Relaxed structures from a DFT study of Al in place of Hf at the 180° domain wall on (010) in polar orthorhombic (Pca21) HfO2

They can include metastable forms and reference structures, such as a clean host or a free molecule. Learned potentials proposed many of the starting structures, and made any amorphous part.

The defect with the wall at one place (AlHf55O112, charge -1), relaxed in r2SCAN+rVV10:
168
Lattice="5.0433 5.2312 0 -5.0433 5.2312 0 0.0001 0.0002 35.0619" pbc="T T T"
O -1.26 1.374 0.223
O -3.781 6.48 0.222
O 1.261 6.481 0.222
O -1.26 6.605 0.222
Hf 0.039 2.797 1.137
Hf -2.483 5.057 1.137
Hf 2.561 5.057 1.137
Hf 0.038 8.029 1.137
O -3.138 3.289 2.114
O 1.906 3.289 2.114
O -0.616 4.565 2.114
O -0.616 9.796 2.114
O -0.605 1.952 2.883
O -3.127 5.901 2.882
O 1.916 5.901 2.882
O -0.605 7.184 2.883
Hf 0.05 0.179 3.833
Hf 0.05 5.41 3.833
Hf -2.472 7.674 3.833
Hf 2.571 7.674 3.833
O -1.219 3.853 4.795
O -3.741 3.998 4.795
O 1.302 3.999 4.795
O -1.219 9.085 4.795
O 1.306 1.385 5.217
O -1.215 6.467 5.217
O 3.828 6.467 5.217
O 1.306 6.616 5.217
Hf 0.041 2.791 6.168
Hf -2.481 5.06 6.167
Hf 2.562 5.06 6.167
Hf 0.041 8.023 6.168
O -3.146 3.289 7.13
O 1.897 3.289 7.13
O -0.625 4.562 7.13
O -0.625 9.793 7.13
O -0.64 1.951 7.898
O -3.162 5.899 7.898
O 1.881 5.899 7.898
O -0.64 7.182 7.898
Hf 0.006 0.181 8.863
Hf 0.005 5.413 8.863
Hf -2.516 7.668 8.863
Hf 2.527 7.668 8.863
O 1.223 3.863 9.788
O -1.298 3.986 9.788
O 3.745 3.986 9.789
O 1.223 9.094 9.788
O 1.253 1.368 10.239
O -1.268 6.481 10.239
O 3.775 6.481 10.238
O 1.253 6.599 10.239
Hf -0.048 2.796 11.178
Hf -2.57 5.052 11.178
Hf 2.473 5.052 11.177
Hf -0.048 8.028 11.178
O -1.923 3.282 12.13
O 3.12 3.283 12.131
O 0.599 4.566 12.13
O 0.599 9.797 12.131
O 0.589 1.942 12.895
O -1.933 5.906 12.895
O 3.11 5.906 12.895
O 0.588 7.173 12.895
Hf -0.081 0.172 13.873
Hf -0.08 5.403 13.872
Hf -2.602 7.676 13.873
Hf 2.442 7.675 13.873
O 1.171 3.842 14.816
O -1.351 4.003 14.815
O 3.693 4.005 14.818
O 1.171 9.073 14.818
O -1.337 1.389 15.228
O -3.858 6.458 15.228
O 1.185 6.46 15.228
O -1.337 6.618 15.228
Hf -0.085 2.789 16.215
Hf -2.605 5.057 16.208
Hf 2.434 5.06 16.215
Hf -0.085 8.015 16.214
O -1.923 3.298 17.174
O 3.117 3.297 17.167
O 0.592 4.553 17.168
O 0.606 9.773 17.178
O 0.612 1.917 17.889
O -1.918 5.921 17.892
O 3.127 5.93 17.893
O 0.6 7.159 17.9
Hf -0.086 0.172 18.897
Hf -0.102 5.394 18.914
Hf -2.6 7.67 18.903
Hf 2.427 7.688 18.913
O 1.15 3.821 19.822
O 3.682 4.007 19.816
O -1.376 4.013 19.852
O 1.147 9.068 19.887
O 1.177 1.221 20.249
O -1.34 1.391 20.234
O 1.176 6.45 20.241
O -1.343 6.619 20.251
Hf 2.424 5.043 21.19
Hf -0.079 2.761 21.262
Hf -2.646 5.062 21.281
Hf -0.102 8.035 21.282
O 3.065 3.259 22.138
O -1.921 3.292 22.169
O 0.605 4.519 22.166
O 0.533 9.797 22.282
O -1.836 5.905 22.91
O 3.113 5.894 22.866
O 0.667 7.162 22.917
O 0.566 1.839 22.967
Al 4.717 5.479 23.66
Hf 0.039 5.412 23.901
Hf -2.546 7.621 23.912
Hf 2.539 7.689 23.915
O 3.9 4.052 24.724
O 1.323 3.881 24.804
O -1.193 3.993 24.823
O 1.377 9.014 24.927
O -1.165 1.343 25.144
O -1.194 6.617 25.227
O 1.321 6.449 25.257
O -3.686 6.557 25.363
Hf 2.625 5.059 26.134
Hf 0.061 2.776 26.168
Hf -2.521 5.065 26.153
Hf 0.052 8.05 26.152
O -1.799 8.538 27.133
O -1.779 3.295 27.177
O 0.756 4.539 27.166
O -4.326 4.553 27.204
O 0.685 1.959 27.948
O -1.824 5.915 27.904
O 3.242 5.921 27.884
O 0.704 7.174 27.898
Hf 0.019 5.402 28.825
Hf -2.503 7.681 28.84
Hf 2.54 7.68 28.843
Hf 0.02 0.186 28.87
O 1.287 3.85 29.845
O -1.235 4.007 29.842
O 3.802 4.005 29.832
O 1.287 9.08 29.848
O 1.26 6.459 30.248
O -1.263 1.389 30.259
O -3.772 6.471 30.271
O -1.259 6.624 30.252
Hf 0.008 2.796 31.184
Hf -2.509 5.062 31.185
Hf 2.524 5.062 31.184
Hf 0.007 8.02 31.182
O -1.855 3.294 32.178
O -4.38 4.563 32.174
O 0.665 4.562 32.178
O -1.856 8.525 32.174
O 0.654 1.956 32.945
O -1.864 5.902 32.943
O 3.176 5.9 32.943
O 0.658 7.184 32.939
Hf 0.001 0.182 33.877
Hf 0.002 5.415 33.882
Hf -2.521 7.673 33.879
Hf 2.524 7.672 33.88
O -1.228 3.872 34.835
O -3.75 3.982 34.834
O 1.293 3.983 34.836
O -1.229 9.103 34.835

The defect with the wall at one place (AlHf55O112, charge -1), relaxed in r2SCAN+rVV10:
168
Lattice="5.0433 5.2312 0 -5.0433 5.2312 0 0.0001 0.0002 35.0619" pbc="T T T"
O -1.193 1.367 0.23
O -3.715 6.48 0.229
O 1.328 6.48 0.23
O -1.193 6.598 0.23
Hf 0.109 2.795 1.168
Hf -2.413 5.051 1.168
Hf 2.63 5.051 1.169
Hf 0.109 8.027 1.169
O -3.061 3.282 2.122
O 1.983 3.282 2.121
O -0.539 4.565 2.121
O -0.539 9.796 2.122
O -0.529 1.941 2.886
O -3.05 5.906 2.886
O 1.993 5.905 2.886
O -0.528 7.172 2.886
Hf 0.141 0.171 3.864
Hf 0.14 5.402 3.863
Hf -2.382 7.674 3.863
Hf 2.662 7.675 3.864
O -1.111 3.842 4.807
O -3.633 4.005 4.809
O 1.411 4.003 4.806
O -1.111 9.073 4.809
O -1.125 1.226 5.219
O -1.124 6.46 5.219
O -3.646 6.619 5.219
O 1.397 6.617 5.219
Hf 0.145 2.788 6.205
Hf -2.373 5.059 6.206
Hf 2.665 5.056 6.199
Hf 0.145 8.015 6.204
O -3.057 3.297 7.158
O 1.983 3.298 7.165
O -0.532 4.552 7.16
O -0.546 9.772 7.169
O -0.552 1.917 7.88
O -3.067 5.929 7.884
O 1.978 5.921 7.883
O -0.54 7.158 7.891
Hf 0.147 0.172 8.888
Hf 0.162 5.393 8.905
Hf -2.366 7.688 8.903
Hf 2.66 7.67 8.894
O -1.09 3.82 9.813
O -3.622 4.007 9.807
O 1.437 4.013 9.843
O -1.086 9.068 9.878
O -1.117 1.22 10.24
O -1.116 6.449 10.232
O -3.643 6.622 10.224
O 1.403 6.619 10.242
Hf -2.364 5.043 11.182
Hf 0.139 2.76 11.252
Hf 2.706 5.061 11.272
Hf 0.162 8.035 11.273
O -3.004 3.258 12.129
O 1.982 3.291 12.16
O -0.545 4.518 12.157
O -0.473 9.796 12.275
O -3.054 5.892 12.858
O 1.897 5.903 12.901
O -0.606 7.159 12.907
O -0.505 1.839 12.957
Al -4.659 5.48 13.654
Hf 0.022 5.411 13.892
Hf 2.609 7.62 13.902
Hf -2.477 7.687 13.905
O -3.84 4.052 14.717
O -1.261 3.878 14.796
O 1.255 3.992 14.814
O -1.315 9.009 14.92
O 1.229 1.343 15.136
O -1.257 6.446 15.248
O 1.258 6.616 15.218
O 3.753 6.549 15.348
Hf -2.563 5.058 16.125
Hf 2.583 5.062 16.144
Hf 0.011 8.047 16.143
Hf 0.001 2.774 16.158
O -3.181 3.305 17.123
O 1.84 3.293 17.169
O -0.693 4.537 17.157
O -0.654 9.783 17.196
O -0.624 1.956 17.938
O -3.18 5.919 17.876
O 1.887 5.914 17.895
O -0.642 7.171 17.889
Hf 0.043 5.401 18.816
Hf -2.478 7.679 18.833
Hf 2.565 7.679 18.831
Hf 0.042 0.185 18.861
O -1.225 3.849 19.836
O -3.74 4.003 19.823
O 1.297 4.006 19.833
O -1.225 9.078 19.839
O -1.198 6.457 20.239
O 1.321 6.623 20.243
O 1.325 1.388 20.25
O 3.834 6.47 20.262
Hf 0.054 2.795 21.175
Hf -2.462 5.06 21.175
Hf 2.571 5.061 21.176
Hf 0.055 8.018 21.173
O -3.125 3.292 22.165
O 1.917 3.293 22.169
O -0.603 4.56 22.169
O -0.601 9.792 22.165
O -0.592 1.955 22.936
O -3.114 5.899 22.934
O 1.926 5.901 22.934
O -0.596 7.183 22.93
Hf 0.061 0.181 23.868
Hf 0.06 5.413 23.873
Hf -2.462 7.671 23.871
Hf 2.582 7.672 23.87
O 1.29 3.871 24.826
O -1.232 3.982 24.827
O 3.812 3.981 24.825
O 1.29 9.102 24.826
O -1.2 1.248 25.275
O 1.322 1.373 25.276
O -1.2 6.48 25.275
O 1.322 6.604 25.275
Hf 0.022 2.796 26.19
Hf -2.499 5.056 26.19
Hf 2.545 5.056 26.19
Hf 0.023 8.028 26.19
O -1.845 3.288 27.167
O -4.366 4.564 27.167
O 0.677 4.564 27.167
O -1.844 8.519 27.166
O 0.666 1.952 27.936
O -1.855 5.9 27.935
O 3.188 5.9 27.936
O 0.667 7.183 27.936
Hf 0.011 0.178 28.886
Hf 0.011 5.409 28.885
Hf -2.51 7.673 28.885
Hf 2.533 7.673 28.885
O 1.28 3.853 29.848
O -1.241 3.998 29.848
O 3.802 3.998 29.848
O 1.28 9.084 29.848
O -1.246 1.384 30.27
O -3.767 6.466 30.27
O 1.276 6.466 30.27
O -1.246 6.615 30.27
Hf 0.02 2.791 31.22
Hf -2.502 5.059 31.22
Hf 2.542 5.059 31.22
Hf 0.02 8.022 31.22
O -1.836 3.288 32.183
O -4.358 4.561 32.183
O 0.685 4.561 32.183
O -1.836 8.519 32.183
O 0.701 1.95 32.951
O -1.821 5.899 32.951
O 3.222 5.899 32.951
O 0.701 7.181 32.951
Hf 0.055 0.181 33.916
Hf 0.055 5.412 33.916
Hf -2.467 7.668 33.916
Hf 2.576 7.668 33.916
O -1.163 3.862 34.841
O -3.685 3.985 34.842
O 1.359 3.986 34.841
O -1.163 9.094 34.841

The defect with the wall at one place (AlHf55O112, charge -1), relaxed in r2SCAN+rVV10:
168
Lattice="5.0433 5.2312 0 -5.0433 5.2312 0 0.0001 0.0002 35.0619" pbc="T T T"
O -1.278 1.369 0.227
O -3.799 6.48 0.227
O 1.244 6.48 0.227
O -1.278 6.6 0.227
Hf 0.019 2.795 1.156
Hf -2.503 5.053 1.155
Hf 2.541 5.053 1.155
Hf 0.019 8.026 1.156
O -3.156 3.284 2.118
O 1.888 3.284 2.118
O -0.634 4.564 2.119
O -0.634 9.795 2.118
O -0.629 1.947 2.887
O -3.151 5.9 2.887
O 1.892 5.9 2.887
O -0.629 7.178 2.887
Hf 0.026 0.175 3.851
Hf 0.026 5.406 3.851
Hf -2.495 7.672 3.851
Hf 2.548 7.672 3.851
O -1.238 3.85 4.8
O -3.759 3.996 4.8
O 1.284 3.996 4.8
O -1.238 9.081 4.8
O 1.28 1.381 5.222
O -1.242 6.465 5.222
O 3.801 6.465 5.222
O 1.28 6.613 5.222
Hf 0.019 2.789 6.186
Hf -2.503 5.056 6.186
Hf 2.541 5.056 6.186
Hf 0.019 8.021 6.186
O 1.876 3.284 7.135
O -0.646 4.561 7.135
O 4.397 4.561 7.135
O 1.876 8.515 7.135
O -0.667 1.946 7.902
O -3.188 5.899 7.903
O 1.855 5.899 7.903
O -0.666 7.177 7.903
Hf -0.021 0.178 8.882
Hf -0.02 5.409 8.881
Hf -2.542 7.667 8.882
Hf 2.501 7.665 8.881
O 1.196 3.858 9.793
O -1.326 3.984 9.792
O 3.718 3.986 9.794
O 1.196 9.089 9.795
O 1.226 1.362 10.243
O -1.295 6.48 10.243
O 3.748 6.481 10.244
O 1.226 6.595 10.244
Hf -0.072 2.796 11.198
Hf -2.593 5.047 11.192
Hf 2.446 5.05 11.199
Hf -0.073 8.022 11.197
O -1.946 3.278 12.139
O 3.095 3.277 12.131
O 0.571 4.569 12.133
O 0.583 9.79 12.141
O 0.58 1.932 12.896
O -1.95 5.903 12.899
O 3.095 5.911 12.9
O 0.568 7.174 12.906
Hf -0.092 0.174 13.883
Hf -0.107 5.396 13.9
Hf -2.605 7.665 13.889
Hf 2.421 7.682 13.899
O 1.149 3.827 14.801
O -1.377 4.004 14.831
O 3.681 3.998 14.795
O 1.146 9.074 14.866
O 1.175 1.224 15.238
O 1.173 6.453 15.23
O -1.345 6.612 15.24
O 3.702 6.615 15.223
Hf -0.08 2.76 16.244
Hf 2.424 5.04 16.172
Hf -2.646 5.06 16.263
Hf -0.102 8.035 16.264
O -1.925 3.29 17.15
O 3.063 3.257 17.119
O 0.602 4.519 17.147
O 0.53 9.796 17.263
O -1.84 5.901 17.895
O 3.106 5.89 17.851
O 0.662 7.162 17.902
O 0.561 1.839 17.951
Al 4.714 5.479 18.642
Hf 0.04 5.411 18.884
Hf -2.547 7.618 18.894
Hf 2.538 7.688 18.898
O 3.901 4.05 19.707
O 1.323 3.879 19.786
O -1.193 3.991 19.805
O 1.378 9.011 19.911
O -1.165 1.342 20.126
O 1.321 6.447 20.24
O -1.194 6.616 20.209
O -3.686 6.554 20.345
Hf 0.062 2.774 21.15
Hf -2.519 5.063 21.136
Hf 2.626 5.058 21.116
Hf 0.053 8.047 21.135
O -1.795 8.539 22.117
O -1.775 3.295 22.162
O -4.322 4.55 22.189
O 0.76 4.536 22.15
O 0.688 1.956 22.929
O -1.822 5.915 22.885
O 3.245 5.921 22.865
O 0.707 7.171 22.879
Hf 0.02 5.4 23.807
Hf -2.503 7.681 23.821
Hf 2.54 7.679 23.824
Hf 0.021 0.184 23.852
O 1.289 3.844 24.834
O -1.233 4.01 24.831
O 3.804 4.008 24.821
O 1.289 9.073 24.837
O -1.262 1.395 25.238
O 1.261 6.45 25.227
O -3.771 6.463 25.25
O -1.258 6.63 25.23
Hf 0.014 2.791 26.17
Hf -2.503 5.064 26.171
Hf 2.529 5.064 26.17
Hf 0.012 8.014 26.168
O -1.822 3.31 27.185
O -4.347 4.544 27.181
O 0.697 4.543 27.185
O -1.824 8.54 27.181
O 0.676 1.936 27.909
O -1.841 5.92 27.907
O 3.198 5.918 27.907
O 0.68 7.163 27.903
Hf -0.012 0.172 28.861
Hf -0.011 5.404 28.866
Hf -2.534 7.68 28.862
Hf 2.511 7.679 28.863
O 1.25 3.845 29.85
O -1.271 4.007 29.85
O 3.771 4.007 29.849
O 1.25 9.075 29.849
O -1.286 1.39 30.261
O -3.807 6.462 30.26
O 1.236 6.462 30.261
O -1.286 6.621 30.26
Hf -0.023 2.79 31.203
Hf -2.545 5.061 31.203
Hf 2.499 5.06 31.203
Hf -0.023 8.023 31.203
O -1.886 3.289 32.182
O 3.158 3.29 32.182
O 0.636 4.561 32.182
O 0.636 9.793 32.182
O 0.635 1.95 32.947
O -1.886 5.901 32.947
O 3.157 5.9 32.948
O 0.635 7.181 32.947
Hf -0.019 0.18 33.899
Hf -0.019 5.411 33.898
Hf -2.541 7.67 33.898
Hf 2.502 7.67 33.898
O -1.247 3.867 34.84
O -3.768 3.982 34.84
O 1.275 3.982 34.841
O -1.247 9.098 34.84

The defect with the wall at one place (AlHf55O112, charge -1), relaxed in r2SCAN+rVV10:
168
Lattice="5.0433 5.2312 0 -5.0433 5.2312 0 0.0001 0.0002 35.0619" pbc="T T T"
O -1.274 1.369 0.227
O -3.795 6.48 0.227
O 1.248 6.48 0.227
O -1.274 6.6 0.227
Hf 0.024 2.794 1.156
Hf -2.498 5.053 1.155
Hf 2.545 5.053 1.155
Hf 0.024 8.025 1.156
O -3.152 3.284 2.12
O 1.891 3.284 2.12
O -0.631 4.562 2.12
O -0.631 9.793 2.12
O -0.624 1.945 2.886
O -3.146 5.9 2.886
O 1.897 5.9 2.886
O -0.624 7.176 2.886
Hf 0.036 0.173 3.851
Hf 0.036 5.404 3.851
Hf -2.486 7.672 3.85
Hf 2.557 7.672 3.85
O -1.227 3.843 4.807
O -3.749 4 4.806
O 1.294 4 4.806
O -1.227 9.075 4.806
O 1.289 1.387 5.219
O -1.233 6.456 5.219
O 3.811 6.457 5.218
O 1.289 6.618 5.219
Hf 0.026 2.783 6.19
Hf -2.496 5.059 6.19
Hf 2.548 5.059 6.19
Hf 0.026 8.015 6.19
O 1.86 3.298 7.159
O -0.662 4.543 7.16
O 1.86 8.529 7.159
O -0.661 9.775 7.158
O -0.673 1.924 7.886
O -3.195 5.915 7.886
O 1.848 5.916 7.885
O -0.673 7.156 7.885
Hf 0.009 0.167 8.885
Hf 0.009 5.399 8.883
Hf -2.513 7.674 8.884
Hf 2.531 7.672 8.883
O -1.247 3.838 9.827
O -3.767 3.999 9.828
O 1.274 4.003 9.825
O -1.247 9.069 9.823
O 1.263 1.38 10.239
O -1.26 6.456 10.237
O 3.784 6.457 10.238
O 1.263 6.615 10.24
Hf 0.009 2.786 11.223
Hf -2.514 5.051 11.221
Hf 2.526 5.056 11.228
Hf 0.004 8.016 11.222
O 1.869 3.275 12.154
O -0.662 4.558 12.16
O 4.387 4.562 12.152
O 1.851 8.517 12.174
O -0.692 1.94 12.921
O -3.211 5.897 12.924
O 1.835 5.899 12.93
O -0.692 7.166 12.92
Hf -0.036 0.177 13.905
Hf -0.05 5.405 13.924
Hf -2.554 7.656 13.916
Hf 2.482 7.675 13.928
O 1.171 3.84 14.795
O -1.349 3.984 14.824
O 3.704 3.983 14.789
O 1.171 9.096 14.86
O 1.207 1.352 15.271
O -1.319 6.476 15.272
O 3.734 6.477 15.256
O 1.201 6.593 15.267
Hf 2.429 5.031 16.17
Hf -0.074 2.768 16.25
Hf -2.631 5.058 16.259
Hf -0.089 8.047 16.267
O 3.043 3.24 17.1
O -1.952 3.272 17.13
O 0.577 4.537 17.129
O 0.505 9.813 17.245
O -1.874 5.883 17.922
O 3.061 5.874 17.875
O 0.625 7.182 17.929
O 0.525 1.85 17.972
Al 4.69 5.48 18.639
Hf 0.034 5.416 18.888
Hf -2.552 7.616 18.899
Hf 2.531 7.689 18.902
O 3.892 4.042 19.701
O 1.317 3.888 19.78
O -1.199 3.986 19.802
O 1.371 9.021 19.906
O -1.168 1.336 20.131
O 1.318 6.455 20.248
O -1.196 6.612 20.216
O -3.681 6.571 20.36
Hf 0.057 2.777 21.15
Hf -2.522 5.065 21.135
Hf 2.621 5.058 21.116
Hf 0.05 8.051 21.135
O 0.753 4.539 22.148
O -1.8 8.54 22.116
O -1.783 3.296 22.159
O -4.329 4.555 22.187
O 0.679 1.961 22.933
O -1.828 5.915 22.888
O 3.238 5.921 22.866
O 0.7 7.175 22.882
Hf 0.016 5.403 23.808
Hf -2.507 7.682 23.822
Hf 2.537 7.681 23.825
Hf 0.017 0.187 23.852
O 1.286 3.847 24.834
O -1.236 4.011 24.83
O 3.801 4.009 24.82
O 1.286 9.076 24.836
O -1.264 1.396 25.239
O 1.259 6.452 25.227
O -1.26 6.631 25.231
O -3.774 6.465 25.25
Hf 0.012 2.793 26.17
Hf -2.505 5.066 26.171
Hf 2.527 5.065 26.169
Hf 0.01 8.016 26.168
O -1.824 3.311 27.184
O -4.349 4.545 27.181
O 0.696 4.544 27.184
O -1.825 8.541 27.18
O 0.675 1.937 27.909
O -1.842 5.921 27.906
O 3.197 5.918 27.907
O 0.679 7.165 27.903
Hf -0.012 0.174 28.861
Hf -0.012 5.406 28.865
Hf -2.534 7.681 28.862
Hf 2.511 7.68 28.863
O 1.251 3.846 29.849
O -1.271 4.008 29.849
O 3.772 4.007 29.849
O 1.25 9.077 29.848
O -1.285 1.391 30.261
O -3.806 6.462 30.26
O 1.236 6.463 30.26
O -1.285 6.622 30.26
Hf -0.022 2.791 31.203
Hf -2.544 5.061 31.203
Hf 2.5 5.061 31.203
Hf -0.022 8.023 31.203
O -1.884 3.29 32.182
O 3.16 3.29 32.182
O 0.639 4.561 32.182
O 0.638 9.793 32.182
O 0.638 1.95 32.947
O -1.883 5.901 32.947
O 3.16 5.901 32.947
O 0.638 7.181 32.947
Hf -0.016 0.18 33.899
Hf -0.016 5.411 33.898
Hf -2.537 7.67 33.898
Hf 2.506 7.67 33.898
O -1.242 3.867 34.84
O -3.764 3.982 34.841
O 1.279 3.982 34.841
O -1.242 9.098 34.84

The defect with the wall at one place (AlHf55O112, charge -1), relaxed in r2SCAN+rVV10:
168
Lattice="5.0433 5.2312 0 -5.0433 5.2312 0 0.0001 0.0002 35.0619" pbc="T T T"
O -1.228 1.371 0.224
O -3.75 6.48 0.223
O 1.294 6.48 0.223
O -1.228 6.602 0.224
Hf -2.446 5.053 1.15
Hf 2.598 5.053 1.15
Hf 0.076 2.797 1.15
Hf 0.076 8.028 1.15
O -3.093 3.284 2.116
O 1.95 3.284 2.116
O -0.572 4.564 2.116
O -0.572 9.795 2.116
O -0.554 1.943 2.88
O -3.076 5.904 2.88
O 1.967 5.904 2.88
O -0.554 7.174 2.88
Hf 0.115 0.172 3.845
Hf 0.115 5.403 3.845
Hf -2.407 7.674 3.845
Hf 2.636 7.674 3.845
O -1.14 3.842 4.801
O -3.662 4.002 4.802
O 1.382 4.002 4.802
O -1.14 9.073 4.802
O -1.146 1.226 5.213
O -1.146 6.457 5.213
O -3.667 6.618 5.213
O 1.376 6.618 5.213
Hf 0.121 2.785 6.185
Hf -2.401 5.057 6.184
Hf 2.643 5.057 6.184
Hf 0.121 8.016 6.185
O -3.083 3.297 7.156
O 1.96 3.297 7.156
O -0.562 4.544 7.155
O -0.562 9.775 7.156
O -0.561 1.921 7.878
O -3.083 5.919 7.878
O 1.96 5.919 7.878
O -0.561 7.152 7.878
Hf 0.134 0.163 8.879
Hf 0.133 5.395 8.877
Hf -2.389 7.674 8.877
Hf 2.654 7.675 8.877
O -1.114 3.831 9.826
O -3.636 4.007 9.828
O 1.407 4.006 9.826
O -1.114 9.061 9.829
O -1.129 1.217 10.228
O -1.128 6.45 10.229
O -3.65 6.619 10.229
O 1.393 6.617 10.229
Hf 0.142 2.783 11.222
Hf -2.376 5.054 11.223
Hf 2.662 5.053 11.218
Hf 0.142 8.008 11.224
O -3.062 3.291 12.176
O 1.979 3.292 12.182
O -0.538 4.545 12.178
O -0.547 9.768 12.182
O -0.557 1.911 12.895
O -3.075 5.924 12.898
O 1.971 5.917 12.898
O -0.548 7.149 12.907
Hf 0.143 0.165 13.904
Hf 0.153 5.384 13.925
Hf -2.375 7.678 13.919
Hf 2.658 7.666 13.912
O -1.095 3.816 14.836
O -3.626 4.001 14.823
O 1.431 4.004 14.857
O -1.094 9.063 14.875
O -3.649 6.612 15.245
O -1.121 1.216 15.255
O -1.122 6.446 15.255
O 1.401 6.606 15.258
Hf -2.374 5.04 16.218
Hf 0.136 2.751 16.274
Hf 2.707 5.051 16.278
Hf 0.162 8.03 16.27
O -2.989 3.238 17.125
O 2.004 3.27 17.16
O -0.528 4.523 17.173
O -0.45 9.792 17.238
O -3.082 5.874 17.902
O 1.917 5.886 17.933
O -0.591 7.154 17.927
O -0.508 1.836 17.98
Al -4.733 5.424 18.707
Hf 0.044 5.42 18.907
Hf 2.62 7.621 18.912
Hf -2.467 7.679 18.913
O 1.253 9.13 19.713
O 1.266 3.854 19.806
O -1.254 3.998 19.801
O 3.788 4.006 19.802
O 1.221 1.301 20.159
O 1.263 6.61 20.245
O -1.254 6.496 20.275
O 3.747 6.557 20.356
Hf -0.02 2.762 21.142
Hf -2.563 5.059 21.137
Hf 2.545 5.067 21.144
Hf -0.009 8.093 21.11
O -1.891 3.315 22.144
O 3.183 3.305 22.146
O -4.392 4.569 22.14
O 0.646 4.562 22.13
O 0.639 1.948 22.893
O -1.909 5.906 22.901
O 3.145 5.895 22.935
O 0.62 7.198 22.894
Hf -0.035 0.185 23.848
Hf -0.035 5.42 23.807
Hf -2.548 7.681 23.835
Hf 2.477 7.677 23.829
O 1.243 3.855 24.822
O -1.278 4.01 24.823
O 3.766 4.007 24.832
O 1.24 9.09 24.826
O -1.295 1.4 25.245
O -3.82 6.467 25.239
O 1.22 6.465 25.236
O -1.3 6.633 25.238
Hf -0.021 2.798 26.168
Hf -2.539 5.071 26.167
Hf 2.496 5.072 26.168
Hf -0.022 8.021 26.172
O -1.852 3.317 27.178
O 3.19 3.316 27.18
O -4.372 4.547 27.178
O 0.67 4.549 27.179
O 0.66 1.943 27.905
O -1.858 5.92 27.904
O 3.181 5.919 27.906
O 0.662 7.173 27.907
Hf -0.018 0.179 28.861
Hf -0.017 5.411 28.865
Hf -2.54 7.681 28.863
Hf 2.505 7.681 28.863
O 1.253 3.851 29.846
O -1.269 4.008 29.846
O 3.775 4.008 29.846
O 1.253 9.082 29.846
O -1.282 1.394 30.258
O -3.803 6.464 30.258
O 1.24 6.465 30.259
O -1.282 6.625 30.258
Hf -0.011 2.792 31.203
Hf -2.534 5.065 31.202
Hf 2.511 5.065 31.202
Hf -0.011 8.024 31.202
O -1.864 3.295 32.179
O -4.386 4.561 32.179
O 0.658 4.561 32.179
O -1.864 8.526 32.179
O 0.669 1.953 32.944
O -1.853 5.901 32.944
O 3.191 5.901 32.944
O 0.668 7.185 32.944
Hf 0.022 0.183 33.898
Hf 0.022 5.415 33.898
Hf -2.5 7.67 33.897
Hf 2.543 7.67 33.897
O -1.198 3.866 34.835
O -3.72 3.985 34.836
O 1.324 3.985 34.836
O -1.198 9.098 34.835
